Relaxed structures: Ba3Ga3Si2SbO14

In Ba3Ga3Si2SbO14, every Ba atom was replaced by Sr or Cd. Each began in the structure of Ba3Ga3Si2SbO14, and the atoms and the lattice relaxed within its symmetry.

Ba3Ga3Si2SbO14 (P321), relaxed in r2SCAN (VASP):
{"group": "P321", "cell": {"a": 8.504, "c": 5.205}, "sites": [["Ba", "3e", 0, 0.4371, 0], ["Ga", "3f", 0, 0.7501, 0.5], ["O", "2d", "1/3", "2/3", 0.7903], ["O", "6g", 0.102, 0.2181, 0.7756], ["O", "6g", 0.1776, 0.7054, 0.3591], ["Sb", "1a", 0, 0, 0], ["Si", "2d", "1/3", "2/3", 0.4834]]}

Sr3Ga3Si2SbO14 (P321), relaxed in PBEsol (VASP):
{"group": "P321", "cell": {"a": 8.271, "c": 5.096}, "sites": [["Ga", "3f", 0, 0.7507, 0.5], ["O", "2d", "1/3", "2/3", 0.7827], ["O", "6g", 0.0913, 0.2234, 0.7697], ["O", "6g", 0.1667, 0.6945, 0.3315], ["Sb", "1a", 0, 0, 0], ["Si", "2d", "1/3", "2/3", 0.4668], ["Sr", "3e", 0, 0.4332, 0]]}

Cd3Ga3Si2SbO14 (P321), relaxed in PBEsol (VASP):
{"group": "P321", "cell": {"a": 8.036, "c": 4.957}, "sites": [["Cd", "3e", 0, 0.4262, 0], ["Ga", "3f", 0, 0.7451, 0.5], ["O", "2d", "1/3", "2/3", 0.7693], ["O", "6g", 0.0785, 0.2263, 0.7606], ["O", "6g", 0.1464, 0.6671, 0.3034], ["Sb", "1a", 0, 0, 0], ["Si", "2d", "1/3", "2/3", 0.444]]}

Sr3Ga3Si2SbO14 (P321), held on the lattice of Ba3Ga3Si2SbO14, relaxed in r2SCAN (VASP):
{"group": "P321", "cell": {"a": 8.504, "c": 5.205}, "sites": [["Ga", "3f", 0, 0.7458, 0.5], ["O", "2d", "1/3", "2/3", 0.781], ["O", "6g", 0.0992, 0.2197, 0.7734], ["O", "6g", 0.168, 0.6912, 0.3441], ["Sb", "1a", 0, 0, 0], ["Si", "2d", "1/3", "2/3", 0.4721], ["Sr", "3e", 0, 0.4273, 0]]}

Sr3Ga3Si2SbO14 (P321), held on the lattice of Ba3Ga3Si2SbO14, relaxed in PBEsol (VASP):
{"group": "P321", "cell": {"a": 8.471, "c": 5.191}, "sites": [["Ga", "3f", 0, 0.7467, 0.5], ["O", "2d", "1/3", "2/3", 0.7825], ["O", "6g", 0.0972, 0.2214, 0.7718], ["O", "6g", 0.1662, 0.6901, 0.34], ["Sb", "1a", 0, 0, 0], ["Si", "2d", "1/3", "2/3", 0.4711], ["Sr", "3e", 0, 0.4279, 0]]}
